Relaxed surfaces of Ni2GeSi (P21/c)

Miller indices refer to the conventional cell with roughly a = 6.8 Å, b = 5.2 Å, c = 6.6 Å, beta = 120.7°. A slab's termination, or an adsorbate's site, needn't be the most stable one. Unless it was free, the lattice is the bulk crystal's, which may come from another functional.

A (100) slab (8 Ge, 16 Ni and 8 Si atoms), relaxed in r2SCAN:
32
Lattice="5.2256 0 0 0 6.6261 0 0 0 24.648" pbc="T T F"
Ge 0.939 2.072 7.093
Ge 1.674 5.385 7.093
Ni 5.222 0.097 8.086
Ni 2.616 3.41 8.086
Ni 2.562 0.755 8.319
Ni 0.051 4.068 8.319
Si 4.28 2.095 8.854
Si 3.559 5.408 8.854
Si 0.976 0.734 9.965
Si 1.637 4.047 9.965
Ni 2.634 2.088 10.647
Ni 5.205 5.401 10.647
Ni 0.036 2.654 10.91
Ni 2.576 5.967 10.91
Ge 4.219 0.717 11.839
Ge 3.619 4.03 11.839
Ge 1.606 2.391 12.809
Ge 1.007 5.704 12.809
Ni 2.649 0.453 13.738
Ni 5.189 3.766 13.738
Ni 0.021 1.019 14.001
Ni 2.592 4.332 14.001
Si 3.588 2.374 14.683
Si 4.25 5.687 14.683
Si 1.667 1.012 15.794
Si 0.946 4.325 15.794
Ni 5.175 2.353 16.329
Ni 2.663 5.666 16.329
Ni 2.609 3.01 16.562
Ni 0.004 6.323 16.562
Ge 3.551 1.035 17.555
Ge 4.287 4.348 17.555

A (100) slab with H added as an adsorbate (16 Ge, 1 H, 32 Ni and 16 Si atoms), relaxed in r2SCAN with the first 32 atoms held:
65
Lattice="5.2256 6.6261 0 -5.2256 6.6261 0 0 0 24.648" pbc="T T F"
Ge 0.939 2.072 5.843
Ge -3.551 5.385 5.843
Ge 1.674 5.385 5.843
Ge 0.939 8.698 5.843
Ni -0.004 0.097 6.836
Ni -2.609 3.41 6.836
Ni 2.616 3.41 6.836
Ni -0.004 6.723 6.836
Ni 0.051 4.068 7.069
Ni -2.663 7.381 7.069
Ni 2.562 7.381 7.069
Ni 0.051 10.694 7.069
Si -0.946 2.095 7.604
Si -1.667 5.408 7.604
Si 3.559 5.408 7.604
Si -0.946 8.721 7.604
Si 1.637 4.047 8.715
Si -4.25 7.36 8.715
Si 0.976 7.36 8.715
Si 1.637 10.673 8.715
Ni -0.021 5.401 9.397
Ni -2.592 8.714 9.397
Ni 2.634 8.714 9.397
Ni -0.021 12.027 9.397
Ni 0.036 2.654 9.66
Ni -2.649 5.967 9.66
Ni 2.576 5.967 9.66
Ni 0.036 9.28 9.66
Ge -1.606 4.03 10.589
Ge -1.007 7.343 10.589
Ge 4.219 7.343 10.589
Ge -1.606 10.656 10.589
Ge 1.609 2.375 11.558
Ge -4.204 5.708 11.558
Ge 1.012 5.698 11.557
Ge 1.616 9.003 11.559
Ni -0.039 3.751 12.468
Ni -2.568 7.081 12.521
Ni 2.655 7.071 12.505
Ni -0.027 10.39 12.458
Ni 0.018 1.006 12.757
Ni -2.638 4.318 12.76
Ni 2.591 4.319 12.754
Ni 0.033 7.635 12.75
Si -0.969 5.668 13.425
Si 4.258 5.669 13.433
Si -1.615 9.007 13.418
Si -1.631 2.368 13.45
Si 0.93 4.307 14.539
Si 0.932 10.906 14.546
Si -3.546 7.62 14.58
Si 1.647 7.632 14.561
Ni -0.043 2.326 15.096
Ni -2.567 5.631 15.072
Ni 2.657 5.648 15.064
Ni -0.083 8.951 15.15
Ni 0.002 6.286 15.315
Ni -2.615 9.625 15.291
Ni 2.611 9.618 15.334
Ni 0.011 12.917 15.316
Ge -0.947 4.342 16.33
Ge -1.666 7.587 16.311
Ge 3.553 7.628 16.289
Ge -0.95 10.951 16.311
H -2.123 7.638 17.777

A (100) slab with H added as an adsorbate (16 Ge, 1 H, 32 Ni and 16 Si atoms), relaxed in r2SCAN with the first 32 atoms held:
65
Lattice="5.2256 6.6261 0 -5.2256 6.6261 0 0 0 24.648" pbc="T T F"
Ge 0.939 2.072 5.843
Ge -3.551 5.385 5.843
Ge 1.674 5.385 5.843
Ge 0.939 8.698 5.843
Ni -0.004 0.097 6.836
Ni -2.609 3.41 6.836
Ni 2.616 3.41 6.836
Ni -0.004 6.723 6.836
Ni 0.051 4.068 7.069
Ni -2.663 7.381 7.069
Ni 2.562 7.381 7.069
Ni 0.051 10.694 7.069
Si -0.946 2.095 7.604
Si -1.667 5.408 7.604
Si 3.559 5.408 7.604
Si -0.946 8.721 7.604
Si 1.637 4.047 8.715
Si -4.25 7.36 8.715
Si 0.976 7.36 8.715
Si 1.637 10.673 8.715
Ni -0.021 5.401 9.397
Ni -2.592 8.714 9.397
Ni 2.634 8.714 9.397
Ni -0.021 12.027 9.397
Ni 0.036 2.654 9.66
Ni -2.649 5.967 9.66
Ni 2.576 5.967 9.66
Ni 0.036 9.28 9.66
Ge -1.606 4.03 10.589
Ge -1.007 7.343 10.589
Ge 4.219 7.343 10.589
Ge -1.606 10.656 10.589
Ge 1.61 2.373 11.563
Ge -4.216 5.704 11.563
Ge 1.005 5.694 11.555
Ge 1.598 9.013 11.554
Ni -0.042 3.748 12.463
Ni -2.572 7.078 12.513
Ni 2.654 7.074 12.453
Ni -0.04 10.395 12.473
Ni -2.632 4.314 12.75
Ni 0.025 0.992 12.77
Ni 2.585 4.32 12.755
Ni 0.027 7.631 12.769
Si -1.635 2.353 13.434
Si -0.972 5.67 13.431
Si 4.218 5.675 13.476
Si -1.622 9.007 13.469
Si 0.947 4.283 14.509
Si 1.688 7.571 14.542
Si 0.948 10.917 14.512
Si -3.546 7.634 14.581
Ni -0.057 2.318 15.096
Ni -2.562 5.641 15.069
Ni -0.015 8.942 15.103
Ni 2.662 5.603 15.19
Ni 0.008 6.281 15.318
Ni 2.605 9.586 15.316
Ni 0.023 12.898 15.332
Ni -2.589 9.636 15.377
Ge -0.949 4.314 16.283
H 2.677 4.359 16.324
Ge 3.558 7.599 16.31
Ge -1.637 7.652 16.314
Ge -0.623 10.872 16.566

A (100) slab with O added as an adsorbate (16 Ge, 32 Ni, 1 O and 16 Si atoms), relaxed in r2SCAN with the first 32 atoms held:
65
Lattice="5.2256 6.6261 0 -5.2256 6.6261 0 0 0 24.648" pbc="T T F"
Ge 0.939 2.072 5.843
Ge -3.551 5.385 5.843
Ge 1.674 5.385 5.843
Ge 0.939 8.698 5.843
Ni -0.004 0.097 6.836
Ni -2.609 3.41 6.836
Ni 2.616 3.41 6.836
Ni -0.004 6.723 6.836
Ni 0.051 4.068 7.069
Ni -2.663 7.381 7.069
Ni 2.562 7.381 7.069
Ni 0.051 10.694 7.069
Si -0.946 2.095 7.604
Si -1.667 5.408 7.604
Si 3.559 5.408 7.604
Si -0.946 8.721 7.604
Si 1.637 4.047 8.715
Si -4.25 7.36 8.715
Si 0.976 7.36 8.715
Si 1.637 10.673 8.715
Ni -0.021 5.401 9.397
Ni -2.592 8.714 9.397
Ni 2.634 8.714 9.397
Ni -0.021 12.027 9.397
Ni 0.036 2.654 9.66
Ni -2.649 5.967 9.66
Ni 2.576 5.967 9.66
Ni 0.036 9.28 9.66
Ge -1.606 4.03 10.589
Ge -1.007 7.343 10.589
Ge 4.219 7.343 10.589
Ge -1.606 10.656 10.589
Ge 1.631 2.371 11.565
Ge -4.232 5.699 11.569
Ge 1.008 5.696 11.55
Ge 1.58 9.015 11.563
Ni -0.036 3.744 12.437
Ni -2.573 7.062 12.502
Ni 2.65 7.074 12.453
Ni -0.063 10.396 12.5
Ni -2.645 4.312 12.744
Ni 2.601 4.323 12.75
Ni 0.024 0.998 12.75
Ni 0.02 7.626 12.779
Si -1.636 2.357 13.419
Si -0.975 5.658 13.419
Si 4.218 5.697 13.497
Si -1.628 8.989 13.512
Si 0.961 4.28 14.465
Si 1.687 7.587 14.545
Si 0.926 10.906 14.532
Si -3.558 7.61 14.554
Ni -0.051 2.324 15.06
Ni -2.559 5.62 15.06
Ni 2.658 5.643 15.209
Ni -0.018 8.931 15.194
Ni 0.029 6.261 15.292
Ni 2.612 9.594 15.304
Ni -2.634 9.54 15.408
Ni 0.027 12.892 15.371
Ge -0.916 4.293 16.265
Ge -1.637 7.554 16.292
Ge 3.59 7.65 16.308
O 2.832 4.327 16.666
Ge -0.583 10.91 16.734

A (100) slab with O added as an adsorbate (16 Ge, 32 Ni, 1 O and 16 Si atoms), relaxed in r2SCAN with the first 32 atoms held:
65
Lattice="5.2256 6.6261 0 -5.2256 6.6261 0 0 0 24.648" pbc="T T F"
Ge 0.939 2.072 5.843
Ge -3.551 5.385 5.843
Ge 1.674 5.385 5.843
Ge 0.939 8.698 5.843
Ni -0.004 0.097 6.836
Ni -2.609 3.41 6.836
Ni 2.616 3.41 6.836
Ni -0.004 6.723 6.836
Ni 0.051 4.068 7.069
Ni -2.663 7.381 7.069
Ni 2.562 7.381 7.069
Ni 0.051 10.694 7.069
Si -0.946 2.095 7.604
Si -1.667 5.408 7.604
Si 3.559 5.408 7.604
Si -0.946 8.721 7.604
Si 1.637 4.047 8.715
Si -4.25 7.36 8.715
Si 0.976 7.36 8.715
Si 1.637 10.673 8.715
Ni -0.021 5.401 9.397
Ni -2.592 8.714 9.397
Ni 2.634 8.714 9.397
Ni -0.021 12.027 9.397
Ni 0.036 2.654 9.66
Ni -2.649 5.967 9.66
Ni 2.576 5.967 9.66
Ni 0.036 9.28 9.66
Ge -1.606 4.03 10.589
Ge -1.007 7.343 10.589
Ge 4.219 7.343 10.589
Ge -1.606 10.656 10.589
Ge 1.613 9.012 11.55
Ge 1.582 2.396 11.566
Ge -4.223 5.707 11.553
Ge 0.994 5.666 11.574
Ni -2.566 7.063 12.455
Ni 2.629 7.067 12.49
Ni -0.039 10.393 12.455
Ni -0.027 3.76 12.615
Ni -2.625 4.339 12.74
Ni 0.034 7.632 12.73
Ni -0.004 1.028 12.756
Ni 2.588 4.317 12.752
Si -1.689 2.368 13.436
Si 4.237 5.683 13.411
Si -1.627 8.98 13.371
Si -0.951 5.679 13.46
Si -3.541 7.64 14.501
Si 0.918 10.969 14.498
Si 1.636 7.632 14.556
Si 0.871 4.446 14.788
Ni -0.052 2.282 14.98
Ni -2.599 5.677 15.002
Ni -0.066 9.015 15.03
Ni 2.69 5.691 15.082
Ni -2.594 9.671 15.193
Ni -0.103 6.458 15.328
Ni 2.535 9.641 15.321
Ni 0.006 12.953 15.281
O 0.273 3.737 16.252
Ge 3.555 7.684 16.267
Ge -0.924 10.953 16.283
Ge -1.728 7.766 16.353
Ge -1.389 4.564 16.657

A (100) slab with O added as an adsorbate (16 Ge, 32 Ni, 1 O and 16 Si atoms), relaxed in r2SCAN with the first 32 atoms held:
65
Lattice="5.2256 6.6261 0 -5.2256 6.6261 0 0 0 24.648" pbc="T T F"
Ge 0.939 2.072 5.843
Ge -3.551 5.385 5.843
Ge 1.674 5.385 5.843
Ge 0.939 8.698 5.843
Ni -0.004 0.097 6.836
Ni -2.609 3.41 6.836
Ni 2.616 3.41 6.836
Ni -0.004 6.723 6.836
Ni 0.051 4.068 7.069
Ni -2.663 7.381 7.069
Ni 2.562 7.381 7.069
Ni 0.051 10.694 7.069
Si -0.946 2.095 7.604
Si -1.667 5.408 7.604
Si 3.559 5.408 7.604
Si -0.946 8.721 7.604
Si 1.637 4.047 8.715
Si -4.25 7.36 8.715
Si 0.976 7.36 8.715
Si 1.637 10.673 8.715
Ni -0.021 5.401 9.397
Ni -2.592 8.714 9.397
Ni 2.634 8.714 9.397
Ni -0.021 12.027 9.397
Ni 0.036 2.654 9.66
Ni -2.649 5.967 9.66
Ni 2.576 5.967 9.66
Ni 0.036 9.28 9.66
Ge -1.606 4.03 10.589
Ge -1.007 7.343 10.589
Ge 4.219 7.343 10.589
Ge -1.606 10.656 10.589
Ge 1.606 2.389 11.558
Ge -4.227 5.696 11.561
Ge 1.004 5.69 11.564
Ge 1.592 9.018 11.557
Ni -0.032 3.762 12.509
Ni -2.565 7.067 12.467
Ni 2.646 7.073 12.466
Ni -0.047 10.394 12.502
Ni 0.011 1.01 12.732
Ni -2.634 4.337 12.753
Ni 2.594 4.322 12.778
Ni 0.025 7.632 12.753
Si -1.656 2.365 13.405
Si -1.65 8.984 13.445
Si -0.975 5.68 13.46
Si 4.241 5.692 13.46
Si -3.569 7.625 14.492
Si 1.668 7.614 14.533
Si 0.959 10.972 14.545
Si 0.955 4.339 14.578
Ni -0.065 2.35 15.014
Ni -0.024 8.989 15.039
Ni -2.559 5.682 15.14
Ni 2.684 5.663 15.14
Ni -2.65 9.62 15.338
Ni 2.605 9.631 15.289
Ni 0.02 12.955 15.322
Ni 0.011 6.305 15.358
Ge -0.937 4.293 16.296
Ge -1.59 7.647 16.332
Ge 3.571 7.678 16.282
Ge -0.922 10.912 16.323
O -2.498 8.787 17.252

A (100) slab (16 Ge, 32 Ni and 16 Si atoms), relaxed in r2SCAN with the first 32 atoms held:
64
Lattice="5.2256 6.6261 0 -5.2256 6.6261 0 0 0 24.648" pbc="T T F"
Ge 0.939 2.072 5.843
Ge -3.551 5.385 5.843
Ge 1.674 5.385 5.843
Ge 0.939 8.698 5.843
Ni -0.004 0.097 6.836
Ni -2.609 3.41 6.836
Ni 2.616 3.41 6.836
Ni -0.004 6.723 6.836
Ni 0.051 4.068 7.069
Ni -2.663 7.381 7.069
Ni 2.562 7.381 7.069
Ni 0.051 10.694 7.069
Si -0.946 2.095 7.604
Si -1.667 5.408 7.604
Si 3.559 5.408 7.604
Si -0.946 8.721 7.604
Si 1.637 4.047 8.715
Si -4.25 7.36 8.715
Si 0.976 7.36 8.715
Si 1.637 10.673 8.715
Ni -0.021 5.401 9.397
Ni -2.592 8.714 9.397
Ni 2.634 8.714 9.397
Ni -0.021 12.027 9.397
Ni 0.036 2.654 9.66
Ni -2.649 5.967 9.66
Ni 2.576 5.967 9.66
Ni 0.036 9.28 9.66
Ge -1.606 4.03 10.589
Ge -1.007 7.343 10.589
Ge 4.219 7.343 10.589
Ge -1.606 10.656 10.589
Ge 1.605 2.392 11.559
Ge -4.22 5.704 11.558
Ge 1.006 5.705 11.559
Ge 1.604 9.017 11.558
Ni -0.038 3.768 12.487
Ni -2.578 7.08 12.487
Ni 2.648 7.08 12.488
Ni -0.037 10.393 12.489
Ni 0.02 1.019 12.753
Ni -2.638 4.331 12.753
Ni 2.589 4.331 12.753
Ni 0.021 7.644 12.754
Si -1.639 2.375 13.432
Si -0.979 5.687 13.432
Si 4.25 5.687 13.432
Si -1.639 9 13.431
Si 0.939 4.327 14.55
Si -3.559 7.641 14.549
Si 1.667 7.642 14.551
Si 0.94 10.954 14.552
Ni -0.053 2.353 15.074
Ni -2.565 5.666 15.074
Ni 2.658 5.667 15.068
Ni -0.053 8.979 15.076
Ni 0.001 6.327 15.309
Ni -2.62 9.639 15.309
Ni 2.607 9.64 15.312
Ni -0.001 12.954 15.313
Ge -0.945 4.354 16.308
Ge -1.672 7.667 16.306
Ge 3.553 7.667 16.309
Ge -0.949 10.981 16.306
